Relaxed structures: Fm-3m ScS(100) on Fm-3m MgSe(100)

10 cells of ScS(100) on 9 of MgSe(100), with [021] along [011]; the film is strained by −0.7% and −0.7% in the plane and +0.4% along its normal. The learned potential PET-MAD placed the film on the substrate, for up to three pairs of terminations. DFT then relaxed up to 6 Å on each side of the interface, with the rest of the substrate held and the rest of the film rigid, and the same atoms of each slab alone.

The interface (63 Mg, 50 S, 50 Sc and 63 Se atoms), relaxed in r2SCAN+rVV10:
226
Lattice="11.5633 0 0 0 11.5633 0 0 0 43.2" pbc="T T F"
Se 1.933 1.92 6.51
Se 5.788 1.92 6.51
Se 9.642 1.92 6.51
Se 1.933 5.774 6.51
Se 5.788 5.774 6.51
Se 9.642 5.774 6.51
Se 1.933 9.629 6.51
Se 5.788 9.629 6.51
Se 9.642 9.629 6.51
Mg 0.005 3.851 6.723
Mg 3.86 3.851 6.723
Mg 7.714 3.851 6.723
Mg 0.005 7.705 6.723
Mg 3.86 7.705 6.723
Mg 7.714 7.705 6.723
Mg 0.005 11.559 6.723
Mg 3.86 11.559 6.723
Mg 7.714 11.559 6.723
Mg 1.928 1.928 9.247
Mg 5.783 1.928 9.247
Mg 9.637 1.928 9.247
Mg 1.928 5.783 9.247
Mg 5.783 5.783 9.247
Mg 9.637 5.783 9.247
Mg 1.928 9.637 9.247
Mg 5.783 9.637 9.247
Mg 9.637 9.637 9.247
Se 3.853 3.852 9.354
Se 7.707 3.852 9.354
Se 11.562 3.852 9.354
Se 3.853 7.706 9.354
Se 7.707 7.706 9.354
Se 11.562 7.706 9.354
Se 3.853 11.561 9.354
Se 7.707 11.561 9.354
Se 11.562 11.561 9.354
Mg 0 0 12.041
Mg 3.854 0 12.041
Mg 7.709 0 12.041
Se 1.927 1.927 12.041
Se 5.782 1.927 12.041
Se 9.636 1.927 12.041
Mg 0 3.854 12.041
Mg 3.854 3.854 12.041
Mg 7.709 3.854 12.041
Se 1.927 5.782 12.041
Se 5.782 5.782 12.041
Se 9.636 5.782 12.041
Mg 0 7.709 12.041
Mg 3.854 7.709 12.041
Mg 7.709 7.709 12.041
Se 1.927 9.636 12.041
Se 5.782 9.636 12.041
Se 9.636 9.636 12.041
Se 0 0 14.767
Se 3.854 0 14.767
Se 7.709 0 14.767
Mg 1.927 1.927 14.767
Mg 5.782 1.927 14.767
Mg 9.636 1.927 14.767
Se 0 3.854 14.767
Se 3.854 3.854 14.767
Se 7.709 3.854 14.767
Mg 1.927 5.782 14.767
Mg 5.782 5.782 14.767
Mg 9.636 5.782 14.767
Se 0 7.709 14.767
Se 3.854 7.709 14.767
Se 7.709 7.709 14.767
Mg 1.927 9.636 14.767
Mg 5.782 9.636 14.767
Mg 9.636 9.636 14.767
Mg 0 0 17.492
Mg 3.854 0 17.492
Mg 7.709 0 17.492
Se 1.927 1.927 17.492
Se 5.782 1.927 17.492
Se 9.636 1.927 17.492
Mg 0 3.854 17.492
Mg 3.854 3.854 17.492
Mg 7.709 3.854 17.492
Se 1.927 5.782 17.492
Se 5.782 5.782 17.492
Se 9.636 5.782 17.492
Mg 0 7.709 17.492
Mg 3.854 7.709 17.492
Mg 7.709 7.709 17.492
Se 1.927 9.636 17.492
Se 5.782 9.636 17.492
Se 9.636 9.636 17.492
Se 7.675 0.009 20.206
Mg 1.944 1.908 20.232
Mg 9.638 1.967 20.249
Se 3.902 3.849 20.201
Se 0.018 3.894 20.174
Se 7.724 3.904 20.228
Se 11.545 7.709 20.214
Se 3.86 11.517 20.191
Se 11.535 11.548 20.166
Mg 5.795 1.932 20.271
Mg 1.964 5.764 20.284
Mg 5.805 5.794 20.261
Mg 9.63 5.83 20.276
Se 3.86 7.672 20.263
Se 7.685 7.733 20.285
Mg 1.913 9.598 20.266
Mg 5.753 9.605 20.269
Mg 9.583 9.657 20.264
Mg 11.507 0.036 22.763
Mg 0.086 3.876 22.78
Mg 3.789 11.478 22.821
Mg 7.644 0.066 22.85
Se 1.96 1.839 22.881
Se 9.688 2.06 22.929
Mg 3.933 3.782 22.856
Mg 7.793 3.933 22.913
Mg 11.477 7.796 22.853
Se 5.817 1.914 23.009
Mg 3.829 7.616 23.011
Se 1.816 9.555 22.992
Se 2.031 5.649 23.053
Se 9.705 5.92 23.091
Mg 7.663 7.774 23.078
Se 5.633 9.601 23.136
Se 9.499 9.785 23.052
Se 5.868 5.749 23.153
S 3.908 6.993 25.948
S 7.434 8.051 25.905
S 8.499 4.544 26.018
S 5.015 3.482 26.051
S 0.426 5.766 26.125
S 10.909 9.212 26.107
S 2.808 10.462 26.099
S 6.276 11.557 26.078
S 9.719 1.103 26.151
S 1.58 2.327 26.164
Sc 6.19 5.752 26.169
Sc 9.714 6.841 26.235
Sc 5.126 9.297 26.195
Sc 7.353 2.269 26.314
Sc 2.706 4.672 26.288
Sc 1.629 8.142 26.3
Sc 8.625 10.36 26.27
Sc 3.929 1.192 26.356
Sc 10.812 3.421 26.378
Sc 0.489 11.549 26.413
Sc 3.934 6.948 28.647
Sc 7.393 8.067 28.635
Sc 9.695 1.126 28.744
Sc 5.067 3.483 28.69
Sc 8.518 4.609 28.679
Sc 0.444 5.777 28.72
Sc 10.867 9.216 28.715
Sc 2.799 10.4 28.718
Sc 6.251 11.541 28.698
S 3.935 1.155 28.834
Sc 1.609 2.323 28.755
S 7.379 2.3 28.815
S 10.845 3.461 28.844
S 2.766 4.638 28.807
S 6.227 5.779 28.754
S 9.693 6.915 28.783
S 1.623 8.085 28.809
S 5.099 9.237 28.766
S 8.551 10.373 28.798
S 0.461 11.546 28.857
Sc 3.923 1.145 31.38
S 9.705 1.145 31.38
S 1.611 2.302 31.38
Sc 7.392 2.302 31.38
S 5.08 3.458 31.38
Sc 10.861 3.458 31.38
Sc 2.767 4.614 31.38
S 8.549 4.614 31.38
S 0.454 5.771 31.38
Sc 6.236 5.771 31.38
S 3.923 6.927 31.38
Sc 9.705 6.927 31.38
Sc 1.611 8.084 31.38
S 7.392 8.084 31.38
Sc 5.08 9.24 31.38
S 10.861 9.24 31.38
S 2.767 10.396 31.38
Sc 8.549 10.396 31.38
Sc 0.454 11.553 31.38
S 6.236 11.553 31.38
S 3.922 1.141 33.925
S 7.391 2.297 33.925
S 10.86 3.454 33.925
S 2.766 4.61 33.925
S 6.235 5.766 33.925
S 9.704 6.923 33.925
S 1.61 8.079 33.925
S 5.079 9.235 33.925
S 8.548 10.392 33.925
S 0.453 11.548 33.925
Sc 9.706 1.141 34.012
Sc 1.612 2.297 34.012
Sc 5.081 3.454 34.012
Sc 8.55 4.61 34.012
Sc 0.455 5.766 34.012
Sc 3.924 6.923 34.012
Sc 7.393 8.079 34.012
Sc 10.862 9.235 34.012
Sc 2.768 10.392 34.012
Sc 6.237 11.548 34.012
Sc 3.925 1.14 36.389
Sc 7.394 2.297 36.389
Sc 10.863 3.453 36.389
Sc 2.769 4.609 36.389
Sc 6.238 5.766 36.389
Sc 9.707 6.922 36.389
Sc 1.613 8.078 36.389
Sc 5.082 9.235 36.389
Sc 8.55 10.391 36.389
Sc 0.456 11.547 36.389
S 9.706 1.14 36.705
S 1.612 2.297 36.705
S 5.081 3.453 36.705
S 8.55 4.609 36.705
S 0.455 5.766 36.705
S 3.924 6.922 36.705
S 7.393 8.078 36.705
S 10.862 9.235 36.705
S 2.768 10.391 36.705
S 6.237 11.547 36.705

The strained slab of Fm-3m ScS(100) alone (50 S and 50 Sc atoms), relaxed in r2SCAN+rVV10:
100
Lattice="11.5633 0 0 0 11.5633 0 0 0 24" pbc="T T F"
S 9.709 1.151 6.604
S 1.614 2.307 6.603
S 5.083 3.464 6.604
S 8.552 4.62 6.604
S 0.458 5.776 6.603
S 3.927 6.933 6.604
S 7.396 8.089 6.603
S 10.865 9.245 6.604
S 2.771 10.402 6.603
S 6.24 11.558 6.604
Sc 3.927 1.151 6.976
Sc 7.396 2.307 6.976
Sc 10.865 3.464 6.976
Sc 2.771 4.62 6.976
Sc 6.239 5.777 6.976
Sc 9.709 6.933 6.976
Sc 1.614 8.089 6.976
Sc 5.083 9.245 6.976
Sc 8.552 10.402 6.976
Sc 0.458 11.558 6.976
Sc 9.709 1.152 9.288
Sc 1.614 2.308 9.288
Sc 5.083 3.464 9.288
Sc 8.553 4.62 9.288
Sc 0.457 5.776 9.288
Sc 3.927 6.933 9.288
Sc 7.396 8.089 9.288
Sc 10.865 9.245 9.288
Sc 2.771 10.402 9.288
Sc 6.239 11.558 9.288
S 3.927 1.151 9.455
S 7.396 2.308 9.455
S 10.865 3.464 9.455
S 2.771 4.62 9.455
S 6.24 5.777 9.455
S 9.709 6.933 9.455
S 1.614 8.089 9.455
S 5.083 9.246 9.455
S 8.552 10.402 9.455
S 0.458 11.558 9.455
Sc 3.927 1.153 12.005
S 9.708 1.153 12.005
S 1.614 2.309 12.005
Sc 7.396 2.309 12.005
S 5.083 3.466 12.005
Sc 10.865 3.466 12.005
Sc 2.77 4.622 12.005
S 8.552 4.622 12.005
S 0.458 5.778 12.005
Sc 6.239 5.778 12.005
S 3.927 6.935 12.005
Sc 9.708 6.935 12.005
Sc 1.614 8.091 12.005
S 7.396 8.091 12.005
Sc 5.083 9.247 12.005
S 10.865 9.247 12.005
S 2.77 10.404 12.005
Sc 8.552 10.404 12.005
Sc 0.458 11.56 12.005
S 6.239 11.56 12.005
S 3.925 1.148 14.551
Sc 9.709 1.149 14.638
Sc 1.615 2.305 14.638
S 7.394 2.305 14.551
Sc 5.084 3.461 14.638
S 10.864 3.461 14.551
S 2.769 4.617 14.551
Sc 8.553 4.618 14.638
Sc 0.459 5.774 14.638
S 6.238 5.774 14.551
Sc 3.928 6.93 14.638
S 9.707 6.93 14.551
S 1.613 8.086 14.551
Sc 7.397 8.087 14.638
S 5.082 9.243 14.551
Sc 10.866 9.243 14.638
Sc 2.771 10.399 14.638
S 8.551 10.399 14.551
S 0.457 11.555 14.551
Sc 6.24 11.556 14.638
Sc 3.928 1.148 17.015
Sc 7.397 2.304 17.015
Sc 10.866 3.46 17.015
Sc 2.772 4.617 17.015
Sc 6.241 5.773 17.015
Sc 9.71 6.929 17.015
Sc 1.616 8.086 17.015
Sc 5.085 9.242 17.015
Sc 8.554 10.398 17.015
Sc 0.459 11.555 17.015
S 9.709 1.148 17.331
S 1.615 2.304 17.331
S 5.084 3.461 17.331
S 8.553 4.617 17.331
S 0.459 5.773 17.331
S 3.928 6.929 17.331
S 7.397 8.086 17.331
S 10.866 9.242 17.331
S 2.771 10.399 17.331
S 6.24 11.555 17.331
